Relaxed surfaces of NiGe (Pnma)

Miller indices refer to the conventional cell with roughly a = 5.4 Å, b = 3.4 Å, c = 5.8 Å. A slab's termination, or an adsorbate's site, needn't be the most stable one. Unless it was free, the lattice is the bulk crystal's, which may come from another functional.

A (011) slab (12 Ge and 12 Ni atoms), relaxed in r2SCAN:
24
Lattice="5.3173 0 0 0 6.751 0 0 0 21.8922" pbc="T T F"
Ge 3.611 0.68 7.075
Ge 4.365 4.056 7.075
Ni 5.281 2.045 7.979
Ni 2.695 5.421 7.979
Ni 2.734 2.698 8.164
Ni 5.242 6.073 8.164
Ge 1.651 0.699 8.881
Ge 1.008 4.074 8.881
Ge 4.26 2.504 10.003
Ge 3.716 5.879 10.003
Ni 0.034 0.55 10.798
Ni 2.624 3.926 10.798
Ni 2.693 1.069 11.095
Ni 5.283 4.445 11.095
Ge 1.057 2.491 11.889
Ge 1.602 5.867 11.889
Ge 4.309 0.921 13.011
Ge 3.667 4.296 13.011
Ni 2.583 2.297 13.728
Ni 0.076 5.673 13.728
Ni 0.036 2.95 13.913
Ni 2.622 6.325 13.913
Ge 0.953 0.939 14.817
Ge 1.706 4.315 14.817

A (011) slab with H added as an adsorbate (24 Ge, 1 H and 24 Ni atoms), relaxed in r2SCAN with the first 24 atoms held:
49
Lattice="5.3173 6.751 0 -5.3173 6.751 0 0 0 21.8922" pbc="T T F"
Ge -0.953 4.056 5.825
Ge -1.706 7.431 5.825
Ge 3.611 7.431 5.825
Ge -0.953 10.807 5.825
Ni -0.036 2.045 6.729
Ni -2.622 5.421 6.729
Ni 2.695 5.421 6.729
Ni -0.036 8.796 6.729
Ni -0.076 6.073 6.914
Ni -2.583 9.449 6.914
Ni 2.734 9.449 6.914
Ni -0.076 12.824 6.914
Ge 1.008 4.074 7.631
Ge -3.667 7.45 7.631
Ge 1.651 7.45 7.631
Ge 1.008 10.825 7.631
Ge -1.057 2.504 8.753
Ge -1.602 5.879 8.753
Ge 3.716 5.879 8.753
Ge -1.057 9.255 8.753
Ni 0.034 0.55 9.548
Ni -2.693 3.926 9.548
Ni 2.624 3.926 9.548
Ni 0.034 7.301 9.548
Ni -0.031 4.446 9.844
Ni -2.622 7.818 9.833
Ni 2.689 7.819 9.836
Ni -0.041 11.188 9.851
Ge 1.065 2.495 10.618
Ge -3.713 5.86 10.624
Ge 1.602 5.872 10.639
Ge 1.06 9.237 10.644
Ge -1.671 4.297 11.753
Ge -1.033 7.675 11.757
Ge 4.313 7.668 11.781
Ge -1.669 11.031 11.763
Ni 0.06 5.673 12.462
Ni 2.582 9.042 12.485
Ni -2.759 9.053 12.52
Ni 0.066 12.409 12.451
Ni 0.029 2.957 12.623
Ni -2.699 6.303 12.665
Ni 2.621 6.317 12.668
Ni 0.026 9.692 12.664
Ge 1.686 4.31 13.555
Ge -4.352 7.658 13.577
Ge 0.943 7.682 13.557
Ge 1.689 11.068 13.56
H 0.457 0.93 15.03

A (011) slab with H added as an adsorbate (24 Ge, 1 H and 24 Ni atoms), relaxed in r2SCAN with the first 24 atoms held:
49
Lattice="5.3173 6.751 0 -5.3173 6.751 0 0 0 21.8922" pbc="T T F"
Ge -0.953 4.056 5.825
Ge -1.706 7.431 5.825
Ge 3.611 7.431 5.825
Ge -0.953 10.807 5.825
Ni -0.036 2.045 6.729
Ni -2.622 5.421 6.729
Ni 2.695 5.421 6.729
Ni -0.036 8.796 6.729
Ni -0.076 6.073 6.914
Ni -2.583 9.449 6.914
Ni 2.734 9.449 6.914
Ni -0.076 12.824 6.914
Ge 1.008 4.074 7.631
Ge -3.667 7.45 7.631
Ge 1.651 7.45 7.631
Ge 1.008 10.825 7.631
Ge -1.057 2.504 8.753
Ge -1.602 5.879 8.753
Ge 3.716 5.879 8.753
Ge -1.057 9.255 8.753
Ni 0.034 0.55 9.548
Ni -2.693 3.926 9.548
Ni 2.624 3.926 9.548
Ni 0.034 7.301 9.548
Ni 2.683 7.826 9.827
Ni -0.034 11.198 9.836
Ni -0.023 4.448 9.854
Ni -2.624 7.804 9.854
Ge 1.069 2.491 10.638
Ge 1.053 9.244 10.637
Ge -3.747 5.868 10.679
Ge 1.622 5.874 10.671
Ge 4.296 7.699 11.705
Ge -1.639 10.973 11.704
Ge -1.655 4.319 11.767
Ge -1.006 7.625 11.774
Ni 0.119 5.642 12.499
Ni -2.724 9.017 12.48
Ni 2.581 9.06 12.471
Ni -0.038 12.443 12.596
Ni 0.011 2.934 12.651
Ni -2.741 6.333 12.692
Ni 0.038 9.657 12.676
Ni 2.714 6.247 12.756
Ge 1.705 4.237 13.572
H 4.057 5.965 13.644
Ge -4.372 7.729 13.617
Ge 0.996 7.656 13.555
Ge 1.683 11.062 13.57

A (011) slab with S added as an adsorbate (24 Ge, 24 Ni and 1 S atoms), relaxed in r2SCAN with the first 24 atoms held:
49
Lattice="5.3173 6.751 0 -5.3173 6.751 0 0 0 21.8922" pbc="T T F"
Ge -0.953 4.056 5.825
Ge -1.706 7.431 5.825
Ge 3.611 7.431 5.825
Ge -0.953 10.807 5.825
Ni -0.036 2.045 6.729
Ni -2.622 5.421 6.729
Ni 2.695 5.421 6.729
Ni -0.036 8.796 6.729
Ni -0.076 6.073 6.914
Ni -2.583 9.449 6.914
Ni 2.734 9.449 6.914
Ni -0.076 12.824 6.914
Ge 1.008 4.074 7.631
Ge -3.667 7.45 7.631
Ge 1.651 7.45 7.631
Ge 1.008 10.825 7.631
Ge -1.057 2.504 8.753
Ge -1.602 5.879 8.753
Ge 3.716 5.879 8.753
Ge -1.057 9.255 8.753
Ni 0.034 0.55 9.548
Ni -2.693 3.926 9.548
Ni 2.624 3.926 9.548
Ni 0.034 7.301 9.548
Ni -0.017 4.446 9.818
Ni 2.69 7.795 9.846
Ni -0.012 11.194 9.812
Ni -2.631 7.827 9.855
Ge -3.718 5.879 10.643
Ge 1.066 9.23 10.637
Ge 1.06 2.509 10.717
Ge 1.555 5.863 10.73
Ge -1.622 4.259 11.672
Ge -1.613 11.018 11.714
Ge -0.982 7.636 11.778
Ge 4.328 7.633 11.754
Ni 2.62 9.027 12.449
Ni -2.682 9.045 12.537
Ni 0.105 12.392 12.486
Ni 0.032 5.63 12.657
Ni -2.648 6.263 12.66
Ni 2.67 6.27 12.702
Ni 0.061 9.663 12.666
Ni 0.004 2.906 12.774
Ge -4.296 7.648 13.527
Ge 1.744 11.012 13.545
Ge 1.021 7.662 13.563
Ge 1.97 4.271 13.859
S -0.22 4.317 14.477

A (011) slab with S added as an adsorbate (24 Ge, 24 Ni and 1 S atoms), relaxed in r2SCAN with the first 24 atoms held:
49
Lattice="5.3173 6.751 0 -5.3173 6.751 0 0 0 21.8922" pbc="T T F"
Ge -0.953 4.056 5.825
Ge -1.706 7.431 5.825
Ge 3.611 7.431 5.825
Ge -0.953 10.807 5.825
Ni -0.036 2.045 6.729
Ni -2.622 5.421 6.729
Ni 2.695 5.421 6.729
Ni -0.036 8.796 6.729
Ni -0.076 6.073 6.914
Ni -2.583 9.449 6.914
Ni 2.734 9.449 6.914
Ni -0.076 12.824 6.914
Ge 1.008 4.074 7.631
Ge -3.667 7.45 7.631
Ge 1.651 7.45 7.631
Ge 1.008 10.825 7.631
Ge -1.057 2.504 8.753
Ge -1.602 5.879 8.753
Ge 3.716 5.879 8.753
Ge -1.057 9.255 8.753
Ni 0.034 0.55 9.548
Ni -2.693 3.926 9.548
Ni 2.624 3.926 9.548
Ni 0.034 7.301 9.548
Ni 2.675 7.82 9.819
Ni -0.04 4.44 9.862
Ni -2.632 7.81 9.856
Ni -0.035 11.169 9.86
Ge 1.595 5.868 10.646
Ge 1.061 2.491 10.663
Ge -3.73 5.855 10.653
Ge 1.122 9.245 10.737
Ge 4.266 7.596 11.648
Ge -1.711 4.3 11.763
Ge -1.045 7.65 11.758
Ge -1.666 10.975 11.763
Ni 0.062 5.66 12.467
Ni -2.773 9.003 12.543
Ni 0.025 12.395 12.483
Ni -0.02 2.975 12.655
Ni -2.742 6.295 12.714
Ni 2.617 6.268 12.681
Ni 0.034 9.662 12.707
Ni 2.713 8.966 12.798
Ge 1.699 4.272 13.577
Ge 0.888 7.624 13.609
Ge -4.489 7.656 13.57
Ge 1.646 11.061 13.597
S -1.023 2.117 14.458

A (011) slab (24 Ge and 24 Ni atoms), relaxed in r2SCAN with the first 24 atoms held:
48
Lattice="5.3173 6.751 0 -5.3173 6.751 0 0 0 21.8922" pbc="T T F"
Ge -0.953 4.056 5.825
Ge -1.706 7.431 5.825
Ge 3.611 7.431 5.825
Ge -0.953 10.807 5.825
Ni -0.036 2.045 6.729
Ni -2.622 5.421 6.729
Ni 2.695 5.421 6.729
Ni -0.036 8.796 6.729
Ni -0.076 6.073 6.914
Ni -2.583 9.449 6.914
Ni 2.734 9.449 6.914
Ni -0.076 12.824 6.914
Ge 1.008 4.074 7.631
Ge -3.667 7.45 7.631
Ge 1.651 7.45 7.631
Ge 1.008 10.825 7.631
Ge -1.057 2.504 8.753
Ge -1.602 5.879 8.753
Ge 3.716 5.879 8.753
Ge -1.057 9.255 8.753
Ni 0.034 0.55 9.548
Ni -2.693 3.926 9.548
Ni 2.624 3.926 9.548
Ni 0.034 7.301 9.548
Ni -0.032 4.443 9.84
Ni -2.626 7.819 9.841
Ni 2.691 7.818 9.841
Ni -0.033 11.194 9.844
Ge 1.059 2.491 10.639
Ge -3.716 5.866 10.637
Ge 1.599 5.865 10.639
Ge 1.059 9.241 10.638
Ge -1.65 4.295 11.758
Ge -1.008 7.671 11.757
Ge 4.31 7.67 11.758
Ge -1.652 11.046 11.758
Ni 0.073 5.672 12.478
Ni -2.733 9.047 12.476
Ni 2.586 9.048 12.477
Ni 0.074 12.422 12.475
Ni 0.035 2.95 12.661
Ni -2.693 6.326 12.659
Ni 2.623 6.326 12.66
Ni 0.035 9.701 12.659
Ge 1.704 4.315 13.566
Ge -4.364 7.69 13.564
Ge 0.952 7.691 13.562
Ge 1.706 11.066 13.56
